Relaxed point defects in Ba2Si5N8 (Pmn21)

Each is one defect in a periodic cell, named by the atoms that it adds and removes. Nearby atoms may have rearranged, and its site needn't be the most stable one. Unless it was free, the lattice is the bulk crystal's, which may come from another functional.

One Si vacancy (Ba16N64Si39, charge -3, atomic moments summing to 0.7 μB), loosely relaxed in r2SCAN:
119
Lattice="0 6.9675 -9.3863 0 6.9675 9.3863 11.567 6.9675 0" pbc="T T T"
N 5.802 10.997 -8.487
Si 7.235 11.575 -7.621
N 10.031 13.283 -7.52
N 3.026 8.297 -6.178
N 4.459 10.789 -6.023
N 7.254 10.815 -6.004
N 10.152 10.83 -5.99
Ba 5.829 7.928 -5.905
Ba 0.001 8.574 -5.887
Si 2.968 9.878 -5.604
Si 8.7 9.877 -5.563
Si 0.001 4.203 -4.954
Si 5.83 11.126 -4.973
Ba 2.818 6.146 -4.687
Ba 8.751 13.114 -4.688
N 0 5.762 -4.38
N 5.846 12.675 -4.376
N 2.918 9.866 -3.787
N 8.683 9.874 -3.778
N 0.001 2.955 -3.721
N 5.797 9.896 -3.73
N 0.001 9.962 -3.569
Si 0.001 6.64 -2.914
Si 5.786 6.577 -2.913
N 7.174 7.59 -2.873
Si 4.33 9.3 -2.928
Si 7.239 9.272 -2.938
Si 10.118 9.339 -2.893
Si 1.413 9.351 -2.921
Si 5.783 13.545 -2.914
Si 10.155 16.318 -2.921
N 1.396 7.638 -2.796
N 4.429 7.623 -2.802
N 7.139 14.591 -2.802
N 10.172 14.605 -2.796
N 0 5.596 -1.523
N 5.791 5.564 -1.518
N 5.776 12.532 -1.518
N 0 12.563 -1.475
N 1.474 3.154 -1.299
N 7.231 10.037 -1.328
N 1.49 10.091 -1.265
N 4.318 10.07 -1.306
N 10.094 10.121 -1.299
N 7.25 17.038 -1.306
N 10.078 17.058 -1.265
Ba 2.888 5.954 -1.245
Ba 2.892 12.928 -1.214
Ba 8.68 12.922 -1.244
Si 0 11.002 -0.88
Si 5.779 10.992 -0.88
Si 0.001 4.073 -0.845
Si 2.909 2.8 -0.282
Si 2.897 9.752 -0.259
Si 8.659 9.768 -0.282
Si 8.671 16.72 -0.259
Ba 0.001 7.824 -0.02
Ba 5.772 7.805 -0.001
Ba 5.797 14.772 -0.001
Ba 0.001 0.869 0.1
N 2.935 8.195 0.325
N 8.674 8.219 0.332
N 2.894 15.186 0.332
N 8.633 15.163 0.326
N 0.001 4.042 0.92
N 2.95 4.07 0.872
N 0.001 11.03 0.924
N 5.767 10.998 0.9
N 8.618 11.037 0.872
N 2.883 10.969 0.986
N 8.686 17.937 0.986
Si 1.479 4.593 1.789
Si 4.36 4.61 1.76
N 1.515 6.3 1.8
N 7.277 6.286 1.799
Si 2.89 7.312 1.793
Si 8.648 7.328 1.798
Si 1.439 11.608 1.779
Si 4.334 11.575 1.765
Si 7.208 11.577 1.76
Si 10.09 11.56 1.789
N 4.291 13.253 1.799
N 10.054 13.268 1.8
Si 2.92 14.296 1.798
Si 8.679 14.28 1.793
Si 10.13 18.576 1.779
N 4.271 6.291 1.882
N 1.538 13.282 1.867
N 7.298 13.259 1.882
N 2.86 8.333 3.188
N 8.543 8.297 3.208
N 8.709 15.301 3.188
N 1.664 3.81 3.253
N 9.904 10.777 3.253
Ba 0.001 7.972 3.376
N 1.417 10.829 3.396
N 4.314 10.816 3.383
N 7.109 10.789 3.363
Ba 5.741 7.928 3.481
Si 2.869 9.877 3.823
Si 8.601 9.878 3.782
Si 5.739 11.126 4.414
Ba 2.715 5.96 4.669
Ba 8.853 12.928 4.668
N -0.001 5.988 5.012
N 5.723 12.675 5.011
N 2.885 9.874 5.608
N 8.65 9.866 5.599
N 5.771 9.896 5.656
Si 4.33 9.272 6.448
N 4.394 7.589 6.512
Si 1.449 9.338 6.494
Si 7.238 9.3 6.458
Si 0 6.671 6.577
N 1.388 7.677 6.69
N 10.18 14.644 6.689
N 4.338 10.037 8.058
Ba 8.677 12.928 8.172
Si 5.789 10.991 8.506

One interstitial N atom (Ba16N65Si40, charge +1), loosely relaxed in r2SCAN:
121
Lattice="0 6.9675 -9.3863 0 6.9675 9.3863 11.567 6.9675 0" pbc="T T T"
N 5.758 11.034 -8.464
Si 7.21 11.583 -7.605
N 10.033 13.272 -7.508
N 2.918 8.349 -6.205
N 4.361 10.819 -5.987
N 7.207 10.793 -5.998
N 10.145 10.848 -5.97
Ba 0 7.988 -5.927
Ba 5.813 7.972 -5.928
Si 8.688 9.901 -5.557
Si 2.907 9.878 -5.548
Si 5.785 11.139 -4.955
Si 0.001 4.232 -4.933
Ba 2.895 6.14 -4.678
Ba 8.675 13.108 -4.679
N 0.001 5.788 -4.374
N 5.795 12.702 -4.385
N 2.895 9.885 -3.768
N 8.666 9.883 -3.781
N 0.001 3.023 -3.667
N 0.001 9.92 -3.732
N 5.777 9.915 -3.715
Si 0.001 6.616 -2.883
Si 5.778 6.593 -2.905
N 7.159 7.618 -2.856
Si 1.447 9.329 -2.917
Si 4.331 9.305 -2.908
Si 7.227 9.301 -2.921
Si 10.106 9.328 -2.912
Si 5.79 13.561 -2.905
Si 10.122 16.297 -2.917
N 1.373 7.649 -2.784
N 4.409 7.626 -2.81
N 7.16 14.594 -2.81
N 10.196 14.616 -2.784
N 0 5.561 -1.512
N 5.787 5.572 -1.518
N 5.781 12.539 -1.518
N 0.001 12.596 -1.466
N 1.49 3.098 -1.31
N 1.464 10.119 -1.304
N 4.317 10.069 -1.283
N 7.238 10.055 -1.3
N 10.079 10.065 -1.31
N 7.252 17.036 -1.283
N 10.104 17.086 -1.304
Ba 2.878 5.927 -1.236
Ba 2.887 12.928 -1.232
Ba 8.69 12.894 -1.236
Si 0.001 4.002 -0.909
Si 5.787 11.007 -0.864
Si 0.001 11.053 -0.855
Si 2.905 2.75 -0.274
Si 8.663 9.718 -0.275
Si 2.881 9.77 -0.266
Si 8.688 16.738 -0.266
Ba 0.001 7.918 -0.078
Ba 0.001 0.839 0.029
Ba 5.755 7.786 -0.002
Ba 5.813 14.754 -0.002
N 2.832 8.203 0.307
N 8.645 8.163 0.31
N 2.924 15.131 0.31
N 8.737 15.17 0.307
N 0 3.847 0.86
N 0.001 11.02 0.933
N 5.81 11.034 0.922
N 2.871 3.956 0.981
N 8.697 10.924 0.98
N 2.898 10.978 0.989
N 8.67 17.945 0.989
Si 1.378 4.477 1.75
N 1.351 6.22 1.657
N 10.219 13.186 1.661
Si 4.299 4.593 1.782
Si 8.651 7.321 1.797
Si 2.805 7.379 1.78
Si 10.189 11.444 1.75
Si 1.445 11.598 1.787
Si 4.358 11.584 1.781
Si 7.269 11.559 1.781
Si 2.918 14.289 1.798
Si 8.763 14.345 1.78
Si 10.124 18.565 1.787
N 4.089 6.267 1.874
N 7.265 6.296 1.884
N 7.48 13.233 1.874
N 1.535 13.273 1.879
N 4.304 13.264 1.885
N 0.004 6.009 2.404
N 8.651 8.348 3.181
N 2.794 8.35 3.179
N 8.773 15.317 3.178
N 1.44 3.85 3.398
N 1.423 10.849 3.416
N 4.36 10.792 3.388
N 7.207 10.817 3.399
N 10.128 10.816 3.398
Ba 5.757 7.973 3.456
Ba -0.001 8.174 3.626
Si 2.88 9.901 3.83
Si 8.661 9.877 3.838
Si 0 4.206 4.422
Si 5.782 11.139 4.432
Ba 2.889 6.113 4.711
Ba 8.678 13.08 4.71
N 5.773 12.701 5.001
N -0.001 5.723 5.081
N 2.902 9.882 5.606
N 8.673 9.884 5.618
N 5.792 9.914 5.671
Si 0 6.617 6.511
N 4.409 7.619 6.53
N 1.374 7.65 6.53
Si 1.462 9.327 6.475
Si 4.341 9.301 6.465
Si 7.238 9.305 6.479
N 10.195 14.618 6.53
N 4.33 10.056 8.087
Ba 8.682 12.928 8.154
Si 5.781 11.007 8.522

One interstitial N atom (Ba16N65Si40, charge +3), loosely relaxed in r2SCAN:
121
Lattice="0 6.9675 -9.3863 0 6.9675 9.3863 11.567 6.9675 0" pbc="T T T"
N 5.818 11.059 -8.465
N 0 6.681 -7.595
Si 2.842 7.437 -7.609
Si 7.263 11.565 -7.594
N 10.374 13.103 -7.586
N 2.773 8.367 -6.212
N 4.358 10.802 -6.002
N 7.205 10.826 -5.986
N 10.139 10.786 -5.98
Ba 5.764 7.995 -5.921
Ba -0.001 8.256 -5.633
Si 2.874 9.93 -5.561
Si 8.635 9.87 -5.532
Si 5.774 11.15 -4.952
Si -0.001 4.192 -4.936
Ba 2.929 6.124 -4.658
Ba 8.64 13.089 -4.66
N 0.001 5.771 -4.437
N 5.774 12.714 -4.392
N 2.899 9.907 -3.787
N 8.661 9.898 -3.768
N 0.002 2.979 -3.714
N 5.789 9.929 -3.713
N 0 10.051 -3.647
Si 0.001 6.638 -2.946
Si 5.785 6.605 -2.911
N 4.406 7.634 -2.856
N 1.369 7.674 -2.91
Si 4.338 9.315 -2.93
Si 7.226 9.311 -2.903
Si 10.107 9.348 -2.929
Si 1.462 9.353 -2.917
Si 5.782 13.573 -2.911
N 7.162 14.602 -2.856
N 10.199 14.641 -2.911
Si 10.106 16.321 -2.917
N 7.157 7.634 -2.814
N 0 5.637 -1.562
N 5.774 5.58 -1.525
N 5.793 12.548 -1.526
N 0.001 12.566 -1.474
N 1.474 3.188 -1.323
N 1.484 10.079 -1.308
N 4.327 10.076 -1.309
N 7.248 10.064 -1.274
N 10.094 10.154 -1.324
Ba 2.897 12.907 -1.269
N 7.241 17.044 -1.309
N 10.085 17.046 -1.308
Ba 2.889 5.968 -1.245
Ba 8.68 12.937 -1.246
Si 0 4.129 -0.887
Si 0.001 10.987 -0.928
Si 5.783 11.019 -0.867
Ba 0.001 1.127 -0.268
Si 2.877 2.824 -0.272
Si 2.912 9.722 -0.299
Si 8.69 9.792 -0.272
Si 8.656 16.689 -0.3
Ba -0.001 7.788 0
Ba 5.791 7.804 -0.01
Ba 5.776 14.772 -0.01
N 2.924 8.182 0.306
N 8.786 8.201 0.292
N 8.644 15.15 0.306
N 2.781 15.168 0.293
N 0 4.095 0.9
N 0 10.816 0.891
N 5.75 11.059 0.921
N 2.901 4.013 0.991
N 2.872 10.942 0.964
N 8.667 10.98 0.991
N 8.695 17.908 0.964
Si 1.444 4.646 1.776
Si 4.358 4.63 1.78
Si 2.923 7.332 1.789
Si 8.726 7.438 1.777
Si 1.414 11.293 1.767
Si 4.305 11.564 1.792
Si 7.21 11.597 1.78
Si 10.123 11.613 1.777
N 1.194 13.103 1.801
Si 8.646 14.299 1.788
Si 10.153 18.26 1.767
N 1.539 6.32 1.862
N 4.312 6.311 1.876
N 7.543 6.259 1.901
N 4.026 13.226 1.903
N 7.256 13.278 1.876
N 10.029 13.287 1.863
N 2.924 8.361 3.171
N 8.794 8.368 3.174
N 8.645 15.327 3.172
N 1.413 3.898 3.41
N 1.429 10.788 3.408
N 4.363 10.827 3.401
N 7.21 10.802 3.384
N 10.155 10.866 3.411
Ba 0.002 7.98 3.461
Ba 5.802 7.994 3.469
Si 8.693 9.931 3.826
Si 2.932 9.871 3.854
Si 5.794 11.15 4.435
Si 0.001 4.274 4.453
Ba 2.899 6.157 4.692
Ba 8.667 13.12 4.696
N 0 5.821 5.017
N 5.793 12.715 4.994
N 2.906 9.899 5.618
N 8.669 9.908 5.6
N 5.777 9.929 5.673
Si 0 6.635 6.502
Si 1.462 9.346 6.458
Si 4.34 9.311 6.484
Si 7.229 9.316 6.456
N 4.409 7.633 6.572
N 1.375 7.669 6.594
N 10.193 14.637 6.593
N 4.319 10.064 8.113
Ba 8.672 12.905 8.113
Si 5.784 11.018 8.519

One interstitial N atom (Ba16N65Si40, charge -1), loosely relaxed in r2SCAN:
121
Lattice="0 6.9675 -9.3863 0 6.9675 9.3863 11.567 6.9675 0" pbc="T T T"
N 5.788 11.011 -8.48
Si 7.229 11.592 -7.621
N 10.059 13.269 -7.491
N 2.903 8.35 -6.202
N 4.373 10.823 -5.994
N 10.15 10.813 -5.994
N 7.221 10.85 -5.994
Ba 0.016 7.95 -5.895
Ba 5.8 7.974 -5.923
Si 2.907 9.89 -5.561
Si 8.674 9.9 -5.55
Si 0.016 4.155 -4.964
Si 5.796 11.16 -4.961
Ba 2.91 6.105 -4.69
Ba 8.688 13.067 -4.62
N 0.019 5.711 -4.37
N 5.793 12.715 -4.373
N 2.913 9.895 -3.774
N 8.691 9.891 -3.769
N 0.015 2.93 -3.728
N 0.034 9.898 -3.669
N 5.806 9.938 -3.718
Si 0.029 6.576 -2.897
Si 5.781 6.616 -2.905
N 4.411 7.647 -2.858
Si 1.485 9.305 -2.907
Si 4.357 9.326 -2.922
Si 7.25 9.322 -2.913
Si 10.132 9.295 -2.926
Si 5.801 13.572 -2.892
Si 10.138 16.257 -2.898
N 1.405 7.618 -2.841
N 7.155 7.646 -2.813
N 7.162 14.612 -2.803
N 10.223 14.578 -2.819
N 0.041 5.555 -1.517
N 5.738 5.613 -1.507
N 5.799 12.55 -1.51
N 11.557 19.529 -1.473
N 7.245 17.156 -1.361
N 1.483 3.097 -1.316
N 1.51 10.109 -1.301
N 4.355 10.089 -1.3
N 7.277 10.082 -1.291
N 10.12 10.056 -1.309
N 10.108 17.042 -1.287
Ba 2.901 5.944 -1.231
Ba 2.901 12.91 -1.24
Ba 8.738 12.981 -1.107
Si 0.015 4.019 -0.873
Si 0.012 11.02 -0.857
Si 5.821 11.023 -0.854
Si 2.892 2.78 -0.268
Si 8.701 9.739 -0.268
Si 2.937 9.768 -0.266
Si 8.626 16.795 -0.298
Ba 0.141 7.901 -0.088
Ba 0.013 0.844 0.024
Ba 5.803 7.828 0.006
Ba 5.74 14.794 -0.009
N 2.958 8.206 0.303
N 8.708 8.188 0.334
N 2.881 15.159 0.32
N 8.346 15.289 0.271
N 0.032 3.951 0.906
N 0.019 11.018 0.925
N 5.832 11.027 0.932
N 2.902 3.999 0.978
N 8.731 10.934 1.004
N 2.924 10.982 0.981
N 8.692 17.982 0.967
N 10.087 13.735 1.405
Si 8.594 14.468 1.724
Si 1.436 4.62 1.772
Si 4.35 4.613 1.77
N 1.538 6.299 1.78
N 7.285 6.299 1.814
Si 2.911 7.323 1.77
Si 8.669 7.307 1.804
Si 1.464 11.584 1.778
Si 4.379 11.592 1.78
Si 7.295 11.598 1.804
Si 2.902 14.297 1.796
Si 10.139 18.559 1.782
N 4.281 6.292 1.863
Si 10.195 11.3 1.9
N 1.534 13.263 1.869
N 4.283 13.271 1.87
N 7.356 13.271 1.869
N 10.213 12.827 2.523
N 2.896 8.342 3.16
N 8.592 8.276 3.217
N 8.603 15.333 3.207
N 1.449 3.859 3.397
N 1.447 10.821 3.389
N 4.377 10.814 3.39
N 7.25 10.809 3.417
Ba 11.525 14.861 3.405
Ba 5.782 7.965 3.453
N 10.224 10.508 3.468
Si 2.9 9.874 3.813
Si 8.674 9.797 3.881
Si 5.801 11.141 4.428
Si 0.028 4.135 4.457
Ba 2.878 6.125 4.697
Ba 8.695 13.02 4.706
N 5.783 12.698 5.016
N 0.061 5.676 5.075
N 8.687 9.845 5.642
N 2.899 9.862 5.597
N 5.784 9.91 5.657
Si 0.013 6.587 6.503
Si 1.46 9.291 6.462
Si 4.338 9.304 6.461
Si 7.231 9.321 6.48
N 10.203 14.584 6.549
N 1.388 7.615 6.589
N 4.415 7.625 6.56
N 4.318 10.079 8.077
Ba 8.675 12.947 8.135
Si 5.771 11.037 8.506

One interstitial N atom (Ba16N65Si40, charge -3), loosely relaxed in r2SCAN:
121
Lattice="0 6.9675 -9.3863 0 6.9675 9.3863 11.567 6.9675 0" pbc="T T T"
N 5.819 11.02 -8.477
Si 7.224 11.601 -7.615
N 10.003 13.268 -7.512
N 2.99 8.323 -6.156
Ba 0.042 8.119 -6.027
N 4.371 10.817 -5.986
N 10.134 10.814 -5.996
N 7.211 10.875 -5.978
Ba 5.758 7.976 -5.913
Si 2.905 9.876 -5.524
Si 8.649 9.928 -5.544
Si 5.776 11.162 -4.954
Si 11.565 11.151 -4.965
Ba 2.885 6.105 -4.688
Ba 8.704 13.121 -4.711
N 11.554 12.739 -4.492
N 5.793 12.715 -4.368
N 8.671 9.916 -3.764
N 0.007 9.944 -3.685
N 2.915 9.875 -3.734
N 5.777 9.937 -3.701
N 11.559 9.937 -3.706
Si 0.001 6.617 -3.009
Si 5.812 6.609 -2.888
N 1.385 7.617 -2.897
N 7.177 7.654 -2.864
Si 1.457 9.292 -2.912
Si 4.338 9.294 -2.888
Si 7.229 9.332 -2.912
Si 10.108 9.325 -2.907
Si 5.776 13.586 -2.898
N 10.189 14.605 -2.869
Si 10.13 16.283 -2.922
N 4.428 7.617 -2.792
N 7.17 14.601 -2.821
N 11.561 12.501 -1.72
N 0.039 12.481 -1.57
N 5.91 5.63 -1.48
N 5.767 12.551 -1.511
N 1.375 3.083 -1.269
Ba 2.917 5.676 -1.286
N 1.464 10.014 -1.277
N 4.309 10.049 -1.266
N 7.221 10.089 -1.293
N 10.036 10.094 -1.3
Ba 2.881 12.926 -1.252
Ba 8.65 12.948 -1.251
N 10.123 17.021 -1.296
N 7.327 17.063 -1.322
Si 0.015 10.967 -0.871
Si 5.759 11.016 -0.855
Si 11.491 11.048 -0.909
Si 8.71 16.715 -0.268
Si 2.869 9.684 -0.238
Si 8.64 9.786 -0.25
Ba 0.031 7.545 0.039
Ba 11.412 7.732 0.003
Ba 5.725 7.806 0.03
Ba 5.698 14.895 -0.033
Si 2.266 2.604 0.265
N 2.849 8.111 0.323
N 8.619 8.222 0.325
N 3.043 15.047 0.279
N 8.725 15.162 0.328
N 11.396 11.586 0.73
N 5.766 11.014 0.925
N 11.561 17.996 0.919
N 2.951 4.064 0.95
N 2.882 10.932 0.989
N 8.637 11.041 0.971
N 8.68 17.944 0.978
N 1.002 2.575 1.379
Si 1.352 4.37 1.774
Si 4.351 4.613 1.754
Si 2.861 7.24 1.817
Si 8.642 7.348 1.792
Si 1.441 11.575 1.787
Si 4.326 11.559 1.794
Si 7.193 11.645 1.766
Si 10.076 11.709 1.777
N 7.229 13.326 1.814
Si 2.896 14.276 1.808
Si 8.606 14.357 1.827
Si 10.119 18.56 1.78
N 4.303 6.3 1.889
N 7.283 6.314 1.86
N 1.518 13.246 1.882
N 4.257 13.222 1.936
N 1.537 6.183 2.014
N 9.931 13.345 2.109
N 2.888 8.338 3.174
N 8.635 8.379 3.169
N 8.561 15.376 3.201
N 1.424 10.797 3.398
N 4.363 10.789 3.403
N 10.164 10.833 3.364
N 7.226 10.879 3.378
Ba 0.021 7.992 3.46
Ba 5.753 7.981 3.465
N 1.476 3.898 3.554
Si 2.891 9.86 3.846
Si 8.686 9.92 3.803
Si 5.797 11.144 4.422
Si 0.012 4.197 4.452
Ba 2.865 6.096 4.678
Ba 8.693 13.103 4.692
N 5.772 12.693 5.034
N 11.49 12.729 5.004
N 2.892 9.889 5.625
N 5.839 9.882 5.592
N 8.698 9.899 5.591
N 1.37 7.628 6.528
N 4.416 7.648 6.533
Si 1.457 9.318 6.512
Si 7.257 9.318 6.452
Si 4.374 9.351 6.497
Si 11.565 13.567 6.478
N 10.192 14.611 6.586
N 4.481 10.153 7.973
Ba 8.669 12.911 8.147
Si 5.827 11.015 8.483

One interstitial N atom (Ba16N65Si40, charge +2, atomic moments summing to 0.7 μB), loosely relaxed in r2SCAN:
121
Lattice="0 6.9675 -9.3863 0 6.9675 9.3863 11.567 6.9675 0" pbc="T T T"
N 5.816 11.05 -8.465
N 0.001 6.77 -7.589
Si 2.785 7.394 -7.61
Si 7.262 11.569 -7.597
N 10.289 13.143 -7.595
N 2.775 8.361 -6.216
N 4.358 10.799 -6.003
N 7.203 10.822 -5.989
N 10.139 10.791 -5.985
Ba 5.742 7.985 -5.928
Ba 0.001 8.228 -5.612
Si 2.874 9.915 -5.564
Si 8.643 9.872 -5.543
Si 5.776 11.148 -4.955
Si 0 4.193 -4.944
Ba 2.911 6.118 -4.672
Ba 8.657 13.086 -4.672
N 0 5.756 -4.397
N 5.772 12.712 -4.391
N 2.897 9.906 -3.783
N 8.659 9.899 -3.773
N 0 2.977 -3.719
N 5.787 9.926 -3.715
N 0 10.057 -3.636
Si 0 6.637 -2.92
Si 5.786 6.603 -2.911
N 4.407 7.632 -2.859
N 1.367 7.678 -2.884
Si 4.336 9.314 -2.928
Si 7.227 9.312 -2.906
Si 10.105 9.349 -2.935
Si 1.461 9.359 -2.905
Si 5.782 13.57 -2.911
N 7.161 14.599 -2.859
N 10.201 14.645 -2.884
Si 10.106 16.326 -2.905
N 7.157 7.634 -2.811
N 0 5.642 -1.53
N 5.777 5.58 -1.523
N 5.789 12.548 -1.523
N 0 12.552 -1.52
N 1.478 3.189 -1.327
N 1.483 10.08 -1.293
N 4.326 10.069 -1.304
N 7.245 10.068 -1.278
N 10.09 10.156 -1.327
Ba 2.884 12.903 -1.262
N 7.241 17.037 -1.304
N 10.084 17.047 -1.293
Ba 2.901 5.968 -1.249
Ba 8.668 12.935 -1.249
Si 0.001 4.12 -0.881
Si 0 10.998 -0.91
Si 5.78 11.017 -0.866
Ba 0.001 1.096 -0.284
Si 2.881 2.813 -0.269
Si 2.911 9.723 -0.285
Si 8.687 9.781 -0.269
Si 8.656 16.691 -0.285
Ba 0.001 7.815 0.024
Ba 5.814 7.795 -0.004
Ba 5.753 14.763 -0.004
N 2.928 8.176 0.306
N 8.778 8.201 0.296
N 8.64 15.143 0.305
N 2.789 15.168 0.297
N 0.001 4.091 0.903
N 0 10.864 0.899
N 5.752 11.05 0.921
N 2.902 4.015 0.986
N 2.877 10.936 0.975
N 8.666 10.983 0.987
N 8.691 17.904 0.975
Si 1.446 4.641 1.777
Si 4.359 4.624 1.779
Si 2.925 7.329 1.79
Si 8.783 7.394 1.776
Si 1.418 11.372 1.766
Si 4.306 11.57 1.79
Si 7.209 11.591 1.778
Si 10.122 11.609 1.776
N 1.279 13.143 1.791
Si 8.644 14.296 1.79
Si 10.15 18.34 1.765
N 1.541 6.317 1.863
N 4.311 6.305 1.878
N 7.527 6.265 1.892
N 4.041 13.233 1.892
N 7.258 13.273 1.878
N 10.028 13.284 1.862
N 2.928 8.354 3.174
N 8.793 8.361 3.17
N 8.641 15.322 3.174
N 1.419 3.898 3.41
Ba 0 7.998 3.434
N 1.429 10.79 3.402
N 4.365 10.822 3.398
N 7.209 10.799 3.384
N 10.149 10.865 3.41
Ba 5.826 7.985 3.458
Si 2.925 9.872 3.844
Si 8.694 9.915 3.822
Si 0 4.261 4.446
Si 5.792 11.148 4.432
Ba 2.905 6.141 4.697
Ba 8.662 13.108 4.697
N 0.001 5.818 4.987
N 5.796 12.712 4.995
N 2.908 9.899 5.613
N 8.67 9.906 5.603
N 5.78 9.926 5.671
Si 0 6.631 6.474
Si 1.462 9.349 6.451
Si 4.34 9.312 6.48
Si 7.231 9.314 6.459
N 4.41 7.633 6.575
N 1.375 7.669 6.565
N 10.193 14.637 6.565
N 4.323 10.067 8.108
Ba 8.683 12.904 8.124
Si 5.788 11.017 8.52

One interstitial N atom (Ba16N65Si40, charge -2, atomic moments summing to 0.7 μB), loosely relaxed in r2SCAN:
121
Lattice="0 6.9675 -9.3863 0 6.9675 9.3863 11.567 6.9675 0" pbc="T T T"
N 5.819 11.03 -8.465
Si 7.231 11.599 -7.609
N 10.02 13.271 -7.514
N 2.945 8.353 -6.192
Ba 0.026 8.074 -6.001
N 4.371 10.827 -5.981
N 10.132 10.821 -5.994
N 7.211 10.855 -5.98
Ba 5.765 7.982 -5.919
Si 2.905 9.89 -5.525
Si 8.656 9.913 -5.55
Si 11.56 11.151 -4.964
Si 5.781 11.158 -4.948
Ba 2.882 6.115 -4.699
Ba 8.684 13.112 -4.702
N 5.797 12.713 -4.364
N 11.557 12.728 -4.447
N 8.662 9.898 -3.77
N -0.001 9.944 -3.693
N 2.906 9.874 -3.741
N 5.774 9.93 -3.702
N 11.55 9.932 -3.713
Si 11.556 13.586 -2.973
Si 5.789 6.602 -2.89
N 1.372 7.624 -2.87
Si 1.449 9.301 -2.911
Si 4.333 9.297 -2.892
Si 7.223 9.32 -2.912
Si 10.099 9.317 -2.916
Si 5.774 13.583 -2.896
N 10.181 14.61 -2.859
Si 10.118 16.289 -2.92
N 4.411 7.62 -2.804
N 7.161 7.64 -2.848
N 7.16 14.606 -2.818
N 0.022 12.499 -1.562
N 11.533 12.533 -1.636
N 5.841 5.603 -1.491
N 5.767 12.549 -1.509
N 1.389 3.1 -1.297
Ba 2.896 5.778 -1.275
N 1.458 10.032 -1.279
N 4.308 10.056 -1.272
N 7.221 10.08 -1.293
N 10.04 10.089 -1.311
Ba 2.881 12.914 -1.262
N 10.107 17.031 -1.294
N 7.285 17.06 -1.306
Ba 8.646 12.946 -1.242
Si 0.004 10.984 -0.869
Si 5.761 11.014 -0.856
Si 11.495 11.034 -0.912
Si 8.641 9.773 -0.255
Si 8.686 16.721 -0.265
Si 2.876 9.705 -0.243
Ba 0.023 7.673 0.016
Ba 11.437 7.742 -0.014
Ba 5.741 7.8 0.027
Ba 5.734 14.849 -0.015
Si 2.473 2.67 0.092
N 2.865 8.135 0.32
N 8.637 8.21 0.323
N 3.074 15.043 0.276
N 8.699 15.167 0.322
N 11.437 11.322 0.798
N 2.997 4.105 0.94
N 5.766 11.015 0.927
N 11.562 17.996 0.918
N 2.883 10.947 0.987
N 8.637 11.015 0.976
N 8.681 17.948 0.979
N 1.165 2.574 1.335
Si 1.423 4.407 1.775
Si 4.379 4.646 1.773
Si 2.866 7.26 1.807
Si 8.653 7.344 1.796
Si 1.44 11.583 1.783
Si 4.327 11.561 1.799
Si 7.195 11.622 1.776
Si 10.08 11.66 1.776
N 7.257 13.303 1.848
Si 2.904 14.273 1.799
Si 8.629 14.338 1.809
Si 10.121 18.561 1.78
N 1.534 6.194 1.935
N 4.309 6.328 1.92
N 7.292 6.312 1.873
N 1.516 13.258 1.87
N 4.261 13.226 1.954
N 9.983 13.322 1.98
N 2.859 8.341 3.172
N 8.653 8.374 3.176
N 8.611 15.353 3.192
Ba 0.01 7.984 3.445
N 1.421 10.812 3.398
N 4.357 10.785 3.406
N 10.152 10.832 3.375
N 7.211 10.857 3.392
N 1.474 3.91 3.533
Ba 5.765 7.991 3.481
Si 2.881 9.865 3.843
Si 8.676 9.912 3.817
Si 0.007 4.201 4.446
Si 5.781 11.145 4.435
Ba 2.879 6.108 4.683
Ba 8.674 13.104 4.689
N 5.765 12.701 5.023
N 11.491 12.732 4.997
N 2.883 9.885 5.622
N 5.805 9.908 5.643
N 8.681 9.901 5.603
N 1.36 7.63 6.531
N 4.407 7.642 6.538
Si 1.445 9.316 6.487
Si 4.343 9.341 6.517
Si 7.239 9.323 6.469
Si 11.554 13.57 6.474
N 10.18 14.605 6.582
N 4.378 10.109 8.05
Ba 8.647 12.906 8.146
Si 5.774 11.002 8.505
